Relaxed point defects in LiSbO3 (R-3)

Each is one defect in a periodic cell, named by the atoms that it adds and removes. Nearby atoms may have rearranged, and its site needn't be the most stable one. Unless it was free, the lattice is the bulk crystal's, which may come from another functional.

O in place of one Li atom (Li15O49Sb16, charge -3), loosely relaxed in r2SCAN:
80
Lattice="-5.2109 -9.0255 0 -10.4217 0 0 -5.2109 -3.0085 -9.6269" pbc="T T T"
Li -15.422 -9.057 -8.994
Li -7.716 -4.514 -8.994
Li -13.036 -4.414 -9.02
Li -10.418 -9.151 -8.915
O -19.447 -10.948 -8.539
O -12.6 -8.972 -8.541
O -14.476 -10.67 -8.268
O -17.376 -9.089 -8.348
O -9.456 -7.376 -8.305
O -14.723 -7.28 -8.35
O -11.924 -6.077 -8.328
O -6.792 -6.15 -8.325
O -14.907 -4.52 -8.28
O -11.879 -2.927 -8.31
O -9.553 -4.632 -8.23
O -6.877 -2.905 -8.249
Sb -12.989 -7.478 -7.393
O -10.789 -9.915 -7.269
Sb -7.739 -7.58 -7.324
Sb -10.232 -3.031 -7.275
Sb -18.074 -10.596 -7.199
Sb -5.152 -2.896 -7.21
Sb -15.591 -5.983 -7.118
Sb -12.782 -10.464 -7.03
Sb -10.335 -6.053 -7.048
O -8.363 -9.061 -6.153
O -16.432 -10.719 -6.114
O -13.637 -8.91 -6.111
O -16.537 -7.445 -6.15
O -11.431 -7.382 -6.122
O -13.862 -6.18 -6.146
O -11.024 -4.475 -6.065
O -5.795 -4.524 -6.09
O -13.904 -2.85 -6.113
O -8.659 -6.335 -6.047
O -8.776 -2.821 -6.026
O -6.392 -2.226 -5.625
Li -10.302 -9.645 -5.386
Li -15.556 -9.055 -5.389
Li -13.054 -4.482 -5.343
Li -7.289 -3.819 -5.164
Li -13.023 -7.562 -4.39
Li -7.963 -7.449 -4.318
Li -10.413 -3.067 -4.326
O -12.108 -9.17 -3.461
O -6.871 -9.156 -3.469
O -14.991 -7.62 -3.464
O -12.204 -5.88 -3.479
O -4.266 -4.737 -3.488
O -12.391 -3.096 -3.49
O -9.584 -1.382 -3.477
O -4.334 -1.247 -3.53
O -9.782 -7.554 -3.44
O -7.027 -5.922 -3.379
O -9.524 -4.638 -3.379
O -7.237 -3.163 -3.367
Sb -5.287 -6.053 -2.463
Sb -7.871 -1.562 -2.478
Sb -2.688 -1.525 -2.513
Sb -10.533 -6.034 -2.448
Sb -15.691 -9.07 -2.27
Sb -10.485 -9.044 -2.291
Sb -13.135 -4.538 -2.292
Sb -7.913 -4.566 -2.175
O -13.979 -9.246 -1.304
O -8.784 -9.218 -1.273
O -11.23 -7.508 -1.279
O -14.097 -5.933 -1.252
O -11.445 -4.687 -1.279
O -3.418 -2.967 -1.32
O -11.502 -1.437 -1.287
O -6.253 -1.425 -1.288
O -5.956 -7.52 -1.247
O -8.957 -5.941 -1.201
O -6.174 -4.723 -1.24
O -8.597 -2.968 -1.199
Li -13.149 -7.565 -0.529
Li -5.295 -3.047 -0.454
Li -10.506 -3.037 -0.449
Li -7.907 -7.544 -0.34

O in place of one Li atom (Li15O49Sb16, charge +2, atomic moments summing to 0.9 μB), loosely relaxed in r2SCAN:
80
Lattice="-5.2109 -9.0255 0 -10.4217 0 0 -5.2109 -3.0085 -9.6269" pbc="T T T"
Li -15.493 -9.012 -9.11
Li -12.88 -4.48 -9.103
Li -7.69 -4.451 -9.09
Li -10.315 -8.943 -9.007
O -14.48 -10.63 -8.354
O -9.251 -10.542 -8.385
O -12.204 -9.084 -8.328
O -17.38 -8.987 -8.309
O -14.58 -7.334 -8.34
O -9.382 -7.309 -8.315
O -11.895 -6.114 -8.344
O -9.596 -4.554 -8.329
O -11.997 -2.773 -8.349
O -6.681 -6.034 -8.233
O -6.786 -2.875 -8.228
O -14.887 -4.513 -8.149
Sb -10.294 -2.985 -7.369
Sb -12.862 -7.519 -7.34
Sb -7.706 -7.465 -7.291
Sb -5.046 -2.824 -7.343
Sb -12.922 -10.503 -7.084
Sb -18.06 -10.447 -7.127
Sb -15.457 -6.089 -7.11
Sb -10.301 -5.983 -7.109
O -13.867 -2.832 -6.188
O -16.386 -10.679 -6.126
O -11.197 -10.613 -6.137
O -13.626 -8.925 -6.121
O -8.386 -8.927 -6.104
O -16.503 -7.37 -6.082
O -11.287 -7.383 -6.13
O -13.785 -6.175 -6.108
O -8.615 -6.156 -6.081
O -11.01 -4.412 -6.134
O -8.724 -2.862 -6.122
O -5.765 -4.39 -5.774
Li -12.83 -4.457 -5.408
Li -10.285 -9.065 -5.269
Li -15.518 -9.041 -5.293
Li -8.013 -4.457 -5.173
O -5.215 -3.883 -4.553
Li -13.119 -7.553 -4.288
Li -7.948 -7.575 -4.291
Li -10.502 -2.993 -4.341
O -4.481 -4.805 -3.919
O -4.405 -1.262 -3.559
O -6.894 -9.161 -3.487
O -12.149 -9.145 -3.481
O -15.046 -7.632 -3.464
O -9.823 -7.599 -3.517
O -7.087 -5.904 -3.479
O -12.248 -5.805 -3.503
O -9.54 -4.642 -3.483
O -12.47 -3.094 -3.548
O -7.317 -3.137 -3.534
O -9.617 -1.363 -3.5
Sb -2.756 -1.495 -2.559
Sb -5.442 -6.163 -2.465
Sb -10.51 -6.062 -2.529
Sb -7.902 -1.534 -2.519
Sb -15.74 -9.118 -2.255
Sb -10.532 -9.056 -2.295
Sb -13.007 -4.478 -2.236
Sb -7.955 -4.529 -2.249
O -14.177 -5.836 -1.481
O -6.188 -4.698 -1.355
O -3.479 -2.988 -1.387
O -14.036 -9.26 -1.272
O -8.828 -9.22 -1.295
O -11.239 -7.475 -1.325
O -8.933 -5.933 -1.271
O -11.363 -4.699 -1.265
O -8.609 -2.961 -1.27
O -11.574 -1.477 -1.301
O -6.315 -1.428 -1.298
O -6.03 -7.561 -1.231
Li -13.103 -7.615 -0.524
Li -7.989 -7.566 -0.491
Li -10.497 -3.019 -0.532
Li -5.318 -3.01 -0.519

O in place of one Li atom (Li15O49Sb16, charge -2, atomic moments summing to 0.9 μB), loosely relaxed in r2SCAN:
80
Lattice="-5.2109 -9.0255 0 -10.4217 0 0 -5.2109 -3.0085 -9.6269" pbc="T T T"
Li -15.496 -9.063 -9.052
Li -12.997 -4.49 -9.082
Li -7.747 -4.51 -9.047
Li -10.398 -9.164 -8.899
O -19.546 -10.844 -8.518
O -12.501 -9.042 -8.458
O -14.525 -10.686 -8.292
O -17.411 -9.078 -8.341
O -9.479 -7.411 -8.281
O -14.713 -7.314 -8.347
O -11.942 -6.124 -8.328
O -6.792 -6.138 -8.326
O -9.611 -4.642 -8.264
O -14.891 -4.542 -8.313
O -11.963 -2.902 -8.331
O -6.862 -2.866 -8.236
Sb -12.997 -7.505 -7.368
Sb -7.75 -7.556 -7.319
Sb -10.306 -3.052 -7.306
Sb -5.122 -2.945 -7.264
Sb -18.111 -10.565 -7.183
Sb -10.359 -6.065 -7.052
Sb -15.587 -5.993 -7.131
Sb -12.903 -10.499 -7.04
O -10.777 -10.014 -6.99
O -16.452 -10.728 -6.129
O -8.358 -9.027 -6.122
O -13.685 -8.931 -6.111
O -16.553 -7.411 -6.139
O -11.435 -7.404 -6.107
O -8.667 -6.288 -6.061
O -13.877 -6.183 -6.145
O -11.073 -4.485 -6.092
O -5.809 -4.48 -6.13
O -13.922 -2.862 -6.133
O -8.804 -2.885 -6.078
O -6.486 -2.115 -5.576
Li -15.599 -9.04 -5.348
Li -13.087 -4.492 -5.301
Li -10.241 -9.432 -5.248
Li -7.412 -4.012 -5.188
Li -13.023 -7.557 -4.338
Li -7.911 -7.448 -4.309
Li -10.449 -3.062 -4.302
O -6.85 -9.157 -3.478
O -14.972 -7.616 -3.471
O -12.174 -5.882 -3.477
O -4.223 -4.735 -3.495
O -12.365 -3.095 -3.488
O -9.567 -1.367 -3.487
O -4.321 -1.249 -3.512
O -12.077 -9.144 -3.445
O -9.754 -7.572 -3.44
O -6.988 -5.891 -3.423
O -9.498 -4.641 -3.409
O -7.229 -3.144 -3.427
Sb -10.496 -6.037 -2.461
Sb -5.261 -6.045 -2.474
Sb -7.851 -1.551 -2.501
Sb -2.662 -1.523 -2.513
Sb -15.676 -9.061 -2.27
Sb -10.46 -9.044 -2.257
Sb -13.099 -4.542 -2.282
Sb -7.883 -4.551 -2.21
O -13.963 -9.244 -1.303
O -8.754 -9.226 -1.253
O -11.184 -7.493 -1.258
O -5.949 -7.506 -1.26
O -14.078 -5.931 -1.253
O -11.402 -4.694 -1.276
O -6.157 -4.715 -1.258
O -3.381 -2.968 -1.311
O -11.48 -1.428 -1.282
O -6.245 -1.432 -1.284
O -8.908 -5.931 -1.222
O -8.567 -2.963 -1.227
Li -13.128 -7.561 -0.525
Li -5.274 -3.052 -0.476
Li -10.474 -3.036 -0.491
Li -7.886 -7.528 -0.41

O in place of one Sb atom (Li16O49Sb15, charge +1, atomic moments summing to 1.7 μB), loosely relaxed in r2SCAN:
80
Lattice="-5.2109 -9.0255 0 -10.4217 0 0 -5.2109 -3.0085 -9.6269" pbc="T T T"
Li -15.884 -9.223 -9.307
Li -10.567 -8.818 -9.168
Li -12.887 -4.568 -9.198
Li -7.835 -4.542 -9.103
O -7.271 -2.706 -8.601
O -14.603 -7.047 -8.502
O -14.71 -5.526 -8.51
O -12.407 -8.954 -8.362
O -14.777 -10.565 -8.327
O -17.654 -9.129 -8.296
O -9.52 -7.307 -8.279
O -11.967 -6.066 -8.268
O -9.735 -4.514 -8.296
O -6.826 -6.071 -8.193
O -12.25 -2.837 -8.238
O -9.623 -10.451 -8.078
O -10.512 -11.317 -7.381
Sb -7.815 -7.513 -7.299
Sb -13.001 -7.407 -7.278
Sb -10.473 -2.976 -7.306
Sb -13.095 -10.451 -7.223
Sb -10.377 -5.962 -7.058
Sb -18.295 -10.53 -6.992
Sb -15.788 -5.805 -6.813
O -11.235 -10.564 -6.358
O -13.752 -8.905 -6.168
O -8.82 -2.792 -6.155
O -16.568 -10.693 -6.061
O -16.591 -7.464 -6.123
O -11.423 -7.341 -6.064
O -13.985 -6.177 -6.057
O -8.693 -6.18 -6.063
O -11.088 -4.414 -6.052
O -8.495 -8.925 -6.024
O -5.975 -4.336 -5.89
O -13.915 -2.908 -5.827
Li -15.602 -9.032 -5.263
Li -7.861 -4.37 -5.306
Li -10.337 -8.836 -5.234
Li -12.956 -4.594 -5.215
Li -5.149 -3.133 -4.509
Li -7.79 -7.559 -4.26
Li -10.423 -3.021 -4.277
Li -13.012 -7.545 -4.218
O -12.01 -9.179 -3.528
O -6.797 -9.161 -3.479
O -14.898 -7.63 -3.486
O -9.725 -7.631 -3.536
O -12.113 -5.858 -3.505
O -6.883 -5.91 -3.479
O -4.167 -4.673 -3.483
O -9.39 -4.645 -3.532
O -12.307 -3.103 -3.482
O -7.097 -3.102 -3.535
O -4.301 -1.368 -3.504
O -9.52 -1.35 -3.507
Sb -10.39 -6.043 -2.563
Sb -5.175 -6.059 -2.507
Sb -7.806 -1.551 -2.545
Sb -2.599 -1.532 -2.51
Sb -15.62 -9.062 -2.26
Sb -10.417 -9.068 -2.295
Sb -7.778 -4.555 -2.309
Sb -13.011 -4.548 -2.254
O -13.91 -9.262 -1.28
O -8.72 -9.227 -1.306
O -11.119 -7.483 -1.325
O -5.871 -7.489 -1.277
O -8.802 -5.952 -1.347
O -14.005 -5.946 -1.272
O -11.296 -4.751 -1.282
O -6.078 -4.721 -1.29
O -8.491 -2.996 -1.34
O -3.282 -2.975 -1.275
O -11.417 -1.429 -1.284
O -6.223 -1.411 -1.293
Li -12.995 -7.579 -0.59
Li -7.774 -7.572 -0.643
Li -10.423 -3.048 -0.62
Li -5.181 -3.013 -0.54

O in place of one Sb atom (Li16O49Sb15, charge +3, atomic moments summing to 1.6 μB), loosely relaxed in r2SCAN:
80
Lattice="-5.2109 -9.0255 0 -10.4217 0 0 -5.2109 -3.0085 -9.6269" pbc="T T T"
Li -15.559 -9.086 -9.284
Li -10.57 -8.754 -9.339
Li -7.93 -4.876 -9.272
Li -12.729 -4.446 -9.257
O -14.565 -10.713 -8.397
O -12.328 -9.102 -8.43
O -14.734 -7.308 -8.373
O -9.714 -4.603 -8.353
O -15.363 -4.499 -8.432
O -6.787 -3.147 -8.428
O -9.547 -7.411 -8.293
O -6.848 -6.264 -8.28
O -11.998 -6.118 -8.35
O -17.78 -9.305 -8.236
O -12.214 -2.883 -8.096
O -5.648 -3.544 -7.788
O -10.094 -10.444 -7.396
Sb -13.012 -7.498 -7.39
Sb -7.871 -7.64 -7.287
Sb -10.352 -3.042 -7.337
Sb -12.996 -10.495 -7.207
Sb -10.402 -6.035 -7.112
Sb -15.695 -6.161 -7.049
Sb -18.127 -10.598 -6.747
O -10.957 -10.467 -6.388
O -13.668 -8.978 -6.184
O -13.94 -6.175 -6.191
O -8.612 -2.926 -6.228
O -16.635 -7.573 -6.114
O -11.449 -7.397 -6.14
O -8.72 -6.267 -6.108
O -10.996 -4.457 -6.087
O -16.313 -10.712 -6.034
O -8.462 -8.991 -5.909
O -5.984 -4.659 -5.918
O -13.764 -2.952 -5.625
Li -12.871 -4.72 -5.277
Li -7.949 -4.597 -5.261
Li -15.495 -9.049 -5.202
Li -10.316 -8.732 -5.089
Li -7.776 -7.515 -4.281
Li -5.088 -3.02 -4.336
Li -10.433 -2.927 -4.253
Li -13.015 -7.508 -4.235
O -12.139 -5.789 -3.567
O -9.399 -4.55 -3.563
O -12.401 -3.006 -3.597
O -12.004 -9.08 -3.494
O -6.799 -9.094 -3.51
O -14.928 -7.572 -3.518
O -9.727 -7.54 -3.523
O -6.918 -5.793 -3.547
O -4.218 -4.619 -3.53
O -7.073 -2.995 -3.517
O -9.503 -1.271 -3.523
O -4.344 -1.264 -3.485
Sb -5.216 -6.006 -2.558
Sb -10.419 -5.945 -2.593
Sb -7.807 -1.449 -2.53
Sb -2.624 -1.432 -2.544
Sb -15.632 -9.004 -2.274
Sb -13.059 -4.481 -2.326
Sb -7.802 -4.442 -2.327
Sb -10.42 -8.961 -2.248
O -8.836 -5.826 -1.353
O -11.338 -4.63 -1.374
O -11.43 -1.412 -1.355
O -13.928 -9.159 -1.278
O -8.703 -9.142 -1.293
O -11.099 -7.363 -1.299
O -5.912 -7.427 -1.297
O -14.043 -5.866 -1.317
O -6.108 -4.672 -1.32
O -8.498 -2.896 -1.311
O -3.308 -2.905 -1.329
O -6.236 -1.305 -1.25
Li -7.852 -7.411 -0.781
Li -10.414 -3.045 -0.676
Li -12.96 -7.401 -0.567
Li -5.244 -2.957 -0.628

O in place of one Sb atom (Li16O49Sb15, charge -1), loosely relaxed in r2SCAN:
80
Lattice="-5.2109 -9.0255 0 -10.4217 0 0 -5.2109 -3.0085 -9.6269" pbc="T T T"
Li -10.545 -8.95 -9.163
Li -7.813 -4.651 -9.159
Li -12.879 -4.442 -9.175
Li -15.626 -9.027 -9.137
O -9.556 -10.93 -8.389
O -14.381 -10.723 -8.357
O -17.731 -9.261 -8.356
O -14.785 -7.092 -8.358
O -15.117 -4.296 -8.393
O -6.618 -2.801 -8.389
O -12.33 -9.014 -8.31
O -9.566 -7.375 -8.317
O -6.866 -6.173 -8.311
O -12.024 -6.077 -8.318
O -9.672 -4.595 -8.315
O -12.063 -2.861 -8.309
O -5.208 -3.009 -7.863
Sb -7.847 -7.624 -7.346
Sb -13.097 -7.444 -7.346
Sb -10.318 -2.982 -7.344
Sb -10.421 -6.016 -7.089
Sb -18.284 -10.703 -6.977
Sb -12.85 -10.485 -6.98
Sb -15.758 -5.891 -6.98
O -16.436 -10.66 -6.179
O -13.811 -8.903 -6.182
O -16.647 -7.51 -6.181
O -8.565 -9.04 -6.128
O -11.497 -7.344 -6.099
O -8.731 -6.285 -6.101
O -13.966 -6.113 -6.13
O -11.032 -4.42 -6.099
O -8.733 -2.896 -6.127
O -11.332 -10.509 -5.921
O -6.074 -4.56 -5.928
O -13.852 -2.983 -5.921
Li -15.629 -9.026 -5.376
Li -10.444 -8.973 -5.327
Li -7.848 -4.553 -5.328
Li -12.969 -4.522 -5.33
Li -5.21 -3.007 -5.061
Li -13.019 -7.518 -4.304
Li -7.821 -7.514 -4.302
Li -10.422 -3.013 -4.306
O -6.806 -9.146 -3.502
O -14.94 -7.582 -3.504
O -9.705 -7.571 -3.472
O -12.126 -5.859 -3.473
O -4.188 -4.653 -3.49
O -9.434 -4.619 -3.47
O -7.146 -3.071 -3.491
O -9.519 -1.32 -3.505
O -4.296 -1.301 -3.488
O -12.027 -9.079 -3.441
O -6.965 -5.875 -3.441
O -12.268 -3.093 -3.438
Sb -10.423 -6.017 -2.494
Sb -5.222 -6.013 -2.528
Sb -7.807 -1.496 -2.529
Sb -2.601 -1.517 -2.525
Sb -15.631 -9.024 -2.279
Sb -10.4 -9.034 -2.267
Sb -13.044 -4.525 -2.268
Sb -7.818 -4.489 -2.267
O -13.914 -9.189 -1.305
O -8.69 -9.21 -1.274
O -5.925 -7.456 -1.302
O -14.051 -5.919 -1.275
O -6.109 -4.687 -1.281
O -8.522 -2.921 -1.275
O -3.307 -2.948 -1.28
O -11.421 -1.403 -1.3
O -6.215 -1.391 -1.281
O -11.07 -7.465 -1.249
O -8.843 -5.857 -1.25
O -11.35 -4.732 -1.248
Li -12.954 -7.493 -0.492
Li -7.873 -7.476 -0.491
Li -10.435 -3.09 -0.496
Li -5.209 -3.01 -0.511

O in place of one Sb atom (Li16O49Sb15, charge -3), loosely relaxed in r2SCAN:
80
Lattice="-5.2109 -9.0255 0 -10.4217 0 0 -5.2109 -3.0085 -9.6269" pbc="T T T"
Li -12.933 -4.461 -9.136
Li -10.383 -9.1 -8.984
Li -7.818 -4.565 -9.024
Li -15.575 -9.006 -8.938
O -9.194 -10.511 -8.506
O -15.134 -4.529 -8.499
O -7.051 -2.885 -8.465
O -5.224 -3.19 -8.416
O -14.529 -10.642 -8.306
O -17.423 -9.106 -8.252
O -12.302 -9.051 -8.326
O -9.507 -7.358 -8.295
O -14.766 -7.182 -8.305
O -12.014 -6.113 -8.304
O -6.838 -6.128 -8.273
O -9.695 -4.592 -8.305
O -12.049 -2.883 -8.329
Sb -7.771 -7.588 -7.309
Sb -13.068 -7.51 -7.333
Sb -10.365 -2.973 -7.327
Sb -18.339 -10.664 -7.078
Sb -12.831 -10.591 -7.059
Sb -10.4 -6.023 -7.081
Sb -15.701 -5.855 -6.968
O -13.769 -8.957 -6.176
O -16.496 -10.702 -6.138
O -8.507 -8.985 -6.095
O -16.609 -7.428 -6.091
O -11.449 -7.385 -6.101
O -8.711 -6.246 -6.078
O -13.908 -6.141 -6.107
O -11.051 -4.451 -6.084
O -8.783 -2.905 -6.102
O -11.346 -10.53 -5.956
O -13.832 -2.972 -5.979
O -6.039 -4.557 -5.895
Li -15.625 -9.053 -5.445
Li -10.412 -9.023 -5.4
Li -12.97 -4.482 -5.385
Li -7.821 -4.516 -5.344
Li -5.169 -2.986 -5.253
Li -13.046 -7.501 -4.318
Li -7.817 -7.516 -4.326
Li -10.437 -3 -4.347
O -12.063 -9.092 -3.452
O -6.827 -9.118 -3.478
O -14.933 -7.58 -3.468
O -9.729 -7.556 -3.465
O -12.126 -5.851 -3.471
O -4.194 -4.67 -3.501
O -9.449 -4.627 -3.456
O -12.297 -3.065 -3.457
O -7.193 -3.082 -3.5
O -9.55 -1.323 -3.492
O -4.313 -1.275 -3.511
O -6.965 -5.886 -3.424
Sb -10.438 -6.013 -2.456
Sb -5.222 -6.003 -2.496
Sb -7.832 -1.512 -2.527
Sb -2.633 -1.497 -2.52
Sb -15.65 -9.022 -2.256
Sb -10.436 -9.025 -2.283
Sb -13.051 -4.508 -2.29
Sb -7.835 -4.502 -2.261
O -13.932 -9.217 -1.296
O -8.74 -9.202 -1.285
O -11.135 -7.469 -1.268
O -5.924 -7.451 -1.282
O -14.04 -5.887 -1.28
O -11.355 -4.677 -1.272
O -6.116 -4.656 -1.293
O -8.535 -2.936 -1.265
O -3.343 -2.943 -1.307
O -11.452 -1.405 -1.307
O -6.229 -1.406 -1.302
O -8.844 -5.875 -1.24
Li -5.211 -3.017 -0.494
Li -7.812 -7.609 -0.354
Li -13.085 -7.479 -0.368
Li -10.451 -3.023 -0.384

O in place of one Sb atom (Li16O49Sb15, charge -5), loosely relaxed in r2SCAN:
80
Lattice="-5.2109 -9.0255 0 -10.4217 0 0 -5.2109 -3.0085 -9.6269" pbc="T T T"
O -14.554 -4.733 -9.189
Li -12.76 -4.443 -9.093
Li -10.43 -9.116 -8.894
Li -15.638 -8.909 -8.883
Li -7.679 -4.394 -8.884
O -9.266 -10.45 -8.47
O -7.155 -2.694 -8.493
O -14.681 -10.475 -8.251
O -12.329 -8.949 -8.325
O -9.532 -7.285 -8.314
O -12.013 -6.083 -8.293
O -9.724 -4.501 -8.288
O -12.107 -2.833 -8.304
O -17.454 -9.052 -8.249
O -14.823 -7.246 -8.195
O -6.85 -6.075 -8.241
O -15.098 -4.286 -7.92
Sb -13.098 -7.464 -7.299
Sb -7.797 -7.543 -7.321
Sb -10.417 -2.868 -7.315
Sb -18.457 -10.637 -7.063
Sb -12.836 -10.548 -7.102
Sb -10.423 -5.951 -7.083
Sb -15.72 -5.801 -6.883
O -16.584 -10.645 -6.112
O -13.731 -8.931 -6.116
O -8.558 -8.908 -6.086
O -16.665 -7.403 -6.054
O -11.443 -7.326 -6.092
O -8.735 -6.177 -6.097
O -11.099 -4.387 -6.08
O -8.842 -2.831 -6.091
O -11.359 -10.483 -5.959
O -13.906 -6.165 -6.006
O -13.865 -2.848 -5.809
O -6.109 -4.592 -5.704
Li -15.639 -9.019 -5.517
Li -10.458 -8.966 -5.402
Li -13.035 -4.446 -5.414
Li -7.916 -4.449 -5.39
Li -5.257 -2.955 -5.217
Li -13.078 -7.552 -4.379
Li -7.778 -7.578 -4.39
Li -10.476 -2.987 -4.397
O -7.16 -3.087 -3.572
O -12.032 -9.134 -3.508
O -6.845 -9.139 -3.467
O -14.974 -7.602 -3.521
O -9.719 -7.588 -3.485
O -12.106 -5.873 -3.475
O -9.437 -4.684 -3.53
O -4.169 -4.692 -3.504
O -9.583 -1.369 -3.505
O -4.318 -1.322 -3.49
O -6.956 -5.969 -3.421
O -12.264 -3.082 -3.427
Sb -7.841 -1.533 -2.576
Sb -10.416 -6.043 -2.471
Sb -5.203 -6.036 -2.512
Sb -2.637 -1.52 -2.502
Sb -7.806 -4.538 -2.354
Sb -15.648 -9.047 -2.262
Sb -10.448 -9.049 -2.3
Sb -13.028 -4.533 -2.293
O -13.856 -9.098 -1.478
O -6.1 -4.656 -1.353
O -8.539 -3.005 -1.41
O -8.765 -9.215 -1.29
O -11.138 -7.494 -1.296
O -5.898 -7.466 -1.293
O -14.021 -5.912 -1.296
O -8.822 -5.88 -1.285
O -11.33 -4.707 -1.277
O -3.348 -2.984 -1.312
O -11.472 -1.403 -1.295
O -6.246 -1.433 -1.322
Li -5.199 -3.079 -0.478
Li -10.372 -3.02 -0.376
Li -7.843 -7.64 -0.305
Li -13.165 -7.484 -0.29

O in place of one Sb atom (Li16O49Sb15, charge +2, atomic moments summing to 2.6 μB), loosely relaxed in r2SCAN:
80
Lattice="-5.2109 -9.0255 0 -10.4217 0 0 -5.2109 -3.0085 -9.6269" pbc="T T T"
Li -10.564 -8.778 -9.284
Li -15.515 -9.041 -9.246
Li -7.915 -4.799 -9.204
Li -12.823 -4.465 -9.225
O -15.313 -4.539 -8.472
O -6.807 -3.095 -8.46
O -14.568 -10.724 -8.413
O -12.335 -9.096 -8.449
O -14.754 -7.278 -8.358
O -9.752 -4.601 -8.358
O -9.556 -7.397 -8.281
O -6.876 -6.236 -8.279
O -12.024 -6.127 -8.337
O -17.811 -9.281 -8.239
O -12.245 -2.875 -8.111
O -5.511 -3.434 -7.891
O -10.031 -10.367 -7.402
Sb -13.041 -7.519 -7.377
Sb -12.937 -10.561 -7.268
Sb -7.868 -7.6 -7.278
Sb -10.371 -3.034 -7.337
Sb -15.709 -6.047 -7.053
Sb -10.426 -6.032 -7.104
Sb -18.173 -10.584 -6.766
O -10.938 -10.499 -6.391
O -13.644 -9.045 -6.213
O -13.946 -6.194 -6.164
O -8.636 -2.921 -6.234
O -16.35 -10.697 -6.06
O -16.628 -7.511 -6.121
O -11.463 -7.399 -6.128
O -8.738 -6.244 -6.093
O -11.018 -4.446 -6.08
O -8.443 -8.963 -5.893
O -5.936 -4.563 -5.936
O -13.752 -2.963 -5.62
Li -15.496 -9.03 -5.277
Li -12.891 -4.73 -5.283
Li -7.86 -4.569 -5.312
Li -10.326 -8.741 -5.116
Li -5.115 -3.128 -4.482
Li -13.012 -7.505 -4.259
Li -7.774 -7.52 -4.289
Li -10.427 -2.951 -4.272
O -12.386 -3.02 -3.58
O -12.006 -9.092 -3.503
O -6.808 -9.102 -3.504
O -14.924 -7.577 -3.518
O -9.725 -7.551 -3.514
O -12.139 -5.795 -3.545
O -6.923 -5.823 -3.516
O -9.404 -4.568 -3.539
O -4.213 -4.633 -3.514
O -7.082 -3.015 -3.515
O -9.505 -1.29 -3.528
O -4.343 -1.283 -3.484
Sb -10.421 -5.962 -2.575
Sb -5.211 -6.018 -2.542
Sb -7.807 -1.461 -2.534
Sb -2.628 -1.449 -2.536
Sb -15.629 -9.015 -2.286
Sb -10.426 -8.978 -2.256
Sb -13.061 -4.489 -2.302
Sb -7.8 -4.46 -2.315
O -11.335 -4.64 -1.351
O -11.425 -1.422 -1.363
O -13.925 -9.166 -1.291
O -8.708 -9.154 -1.294
O -11.107 -7.385 -1.298
O -5.906 -7.444 -1.297
O -14.039 -5.881 -1.298
O -8.838 -5.842 -1.334
O -6.103 -4.678 -1.31
O -8.502 -2.906 -1.312
O -3.308 -2.912 -1.314
O -6.243 -1.315 -1.252
Li -7.837 -7.439 -0.744
Li -10.414 -3.032 -0.589
Li -5.245 -2.96 -0.59
Li -12.949 -7.417 -0.536

O in place of one Sb atom (Li16O49Sb15, charge -2, atomic moments summing to 0.9 μB), loosely relaxed in r2SCAN:
80
Lattice="-5.2109 -9.0255 0 -10.4217 0 0 -5.2109 -3.0085 -9.6269" pbc="T T T"
Li -12.817 -4.447 -9.193
Li -7.818 -4.643 -9.117
Li -15.592 -9.018 -9.028
Li -10.399 -9.038 -9.03
O -9.191 -10.457 -8.527
O -15.271 -4.398 -8.428
O -6.787 -2.962 -8.386
O -14.415 -10.712 -8.339
O -17.465 -9.14 -8.276
O -12.307 -9.054 -8.321
O -9.514 -7.368 -8.3
O -14.775 -7.143 -8.329
O -6.856 -6.155 -8.275
O -12 -6.107 -8.322
O -9.667 -4.598 -8.303
O -12.026 -2.87 -8.345
O -5.375 -3.153 -7.983
Sb -13.078 -7.48 -7.352
Sb -7.789 -7.602 -7.31
Sb -10.336 -2.985 -7.334
Sb -18.298 -10.673 -7.069
Sb -10.397 -6.029 -7.086
Sb -12.846 -10.535 -7.01
Sb -15.731 -5.876 -6.96
O -16.461 -10.697 -6.163
O -13.788 -8.934 -6.184
O -8.507 -9.014 -6.108
O -16.614 -7.463 -6.11
O -11.47 -7.376 -6.112
O -8.719 -6.269 -6.073
O -13.92 -6.12 -6.137
O -11.041 -4.444 -6.099
O -8.751 -2.905 -6.11
O -11.324 -10.532 -5.958
O -13.864 -2.983 -6.034
O -6.051 -4.592 -5.851
Li -15.641 -9.052 -5.408
Li -10.4 -9.015 -5.373
Li -12.975 -4.48 -5.391
Li -7.834 -4.545 -5.312
Li -5.175 -3.015 -5.183
Li -13.033 -7.505 -4.31
Li -7.832 -7.519 -4.319
Li -10.442 -3.012 -4.326
O -6.821 -9.127 -3.499
O -14.936 -7.574 -3.477
O -9.728 -7.558 -3.463
O -12.133 -5.852 -3.479
O -4.211 -4.655 -3.499
O -9.45 -4.624 -3.458
O -12.309 -3.07 -3.476
O -7.182 -3.08 -3.489
O -9.542 -1.321 -3.506
O -4.318 -1.278 -3.505
O -12.059 -9.09 -3.443
O -6.984 -5.895 -3.409
Sb -10.445 -6.012 -2.47
Sb -5.234 -6.006 -2.503
Sb -7.832 -1.507 -2.526
Sb -2.629 -1.498 -2.535
Sb -15.646 -9.023 -2.275
Sb -10.432 -9.025 -2.272
Sb -13.059 -4.507 -2.296
Sb -7.838 -4.499 -2.254
O -13.939 -9.216 -1.293
O -8.721 -9.198 -1.282
O -11.118 -7.464 -1.255
O -5.929 -7.464 -1.283
O -14.05 -5.886 -1.284
O -11.364 -4.683 -1.277
O -6.123 -4.67 -1.281
O -8.538 -2.929 -1.264
O -3.329 -2.936 -1.3
O -11.447 -1.406 -1.32
O -6.23 -1.402 -1.288
O -8.863 -5.863 -1.228
Li -7.857 -7.499 -0.456
Li -5.209 -3.029 -0.507
Li -13.074 -7.481 -0.415
Li -10.472 -3.061 -0.447
